Relaxed point defects in VW2Pt2Ni4 (Immm)

Each is one defect in a periodic cell, named by the atoms that it adds and removes. Nearby atoms may have rearranged, and its site needn't be the most stable one. Unless it was free, the lattice is the bulk crystal's, which may come from another functional.

One Ni vacancy (Ni31Pt16V8W16), relaxed in r2SCAN:
71
Lattice="0 -7.8415 7.4854 -7.901 0 -7.4854 -15.8019 -15.6829 -14.9708" pbc="T T T"
W -21.149 -15.683 -18.714
W -22.291 -19.648 -16.811
Pt -19.75 -17.064 -16.847
Pt -19.751 -14.288 -16.843
Ni -21.068 -18.36 -14.971
W -18.368 -15.687 -14.971
V -15.818 -15.694 -14.971
Ni -18.417 -13.039 -14.971
V -19.738 -19.594 -13.109
Ni -17.132 -16.957 -13.07
Ni -17.137 -14.418 -13.092
Ni -14.509 -14.44 -13.092
W -14.39 -11.807 -13.131
Ni -14.468 -9.117 -13.112
Ni -18.435 -20.872 -11.243
Ni -18.418 -18.327 -11.219
Pt -15.78 -18.238 -11.192
V -15.818 -15.7 -11.211
Pt -15.807 -13.164 -11.222
Ni -13.184 -13.043 -11.235
Ni -13.167 -10.505 -11.242
W -13.248 -7.842 -11.227
Ni -17.137 -22.26 -9.364
W -17.186 -19.617 -9.352
Ni -14.471 -14.418 -9.358
W -14.412 -11.767 -9.363
V -11.842 -11.761 -9.359
Pt -11.866 -9.225 -9.353
Ni -17.139 -16.956 -9.342
Ni -14.468 -16.959 -9.344
Pt -11.92 -6.409 -9.285
Pt -15.764 -21.017 -7.485
Pt -15.791 -18.237 -7.485
W -13.243 -15.676 -7.485
Ni -13.173 -13.022 -7.485
Ni -10.522 -10.495 -7.485
W -10.49 -7.829 -7.485
V -7.912 -7.848 -7.485
Ni -10.485 -5.194 -7.485
Pt -7.912 -2.534 -7.485
Pt -11.849 -17.064 -5.609
Pt -11.85 -14.288 -5.613
V -11.842 -11.761 -5.612
W -9.285 -11.776 -5.619
Ni -9.238 -9.115 -5.629
Ni -9.258 -6.56 -5.62
Ni -6.57 -6.576 -5.613
W -6.511 -3.925 -5.608
Ni -6.585 -1.29 -5.603
Ni -10.517 -10.486 -3.752
Pt -7.879 -10.396 -3.779
V -7.917 -7.858 -3.76
W -10.49 -15.66 -3.712
Ni -10.534 -13.031 -3.728
Pt -7.906 -5.323 -3.749
Ni -5.283 -5.202 -3.736
Ni -5.266 -2.664 -3.729
Ni -9.258 -14.402 -1.866
W -9.278 -11.756 -1.876
Ni -9.231 -9.116 -1.9
Ni -6.585 -9.132 -1.882
Ni -6.608 -6.599 -1.879
V -3.936 -3.911 -1.862
Pt -7.88 -13.155 0
Ni -5.293 -10.468 0
W -5.388 -7.847 0
Ni -2.628 -2.654 0
Pt -4.019 -6.409 1.799
Pt -3.965 -9.225 1.868
W -1.377 -3.915 1.876
W -2.589 -7.819 3.712
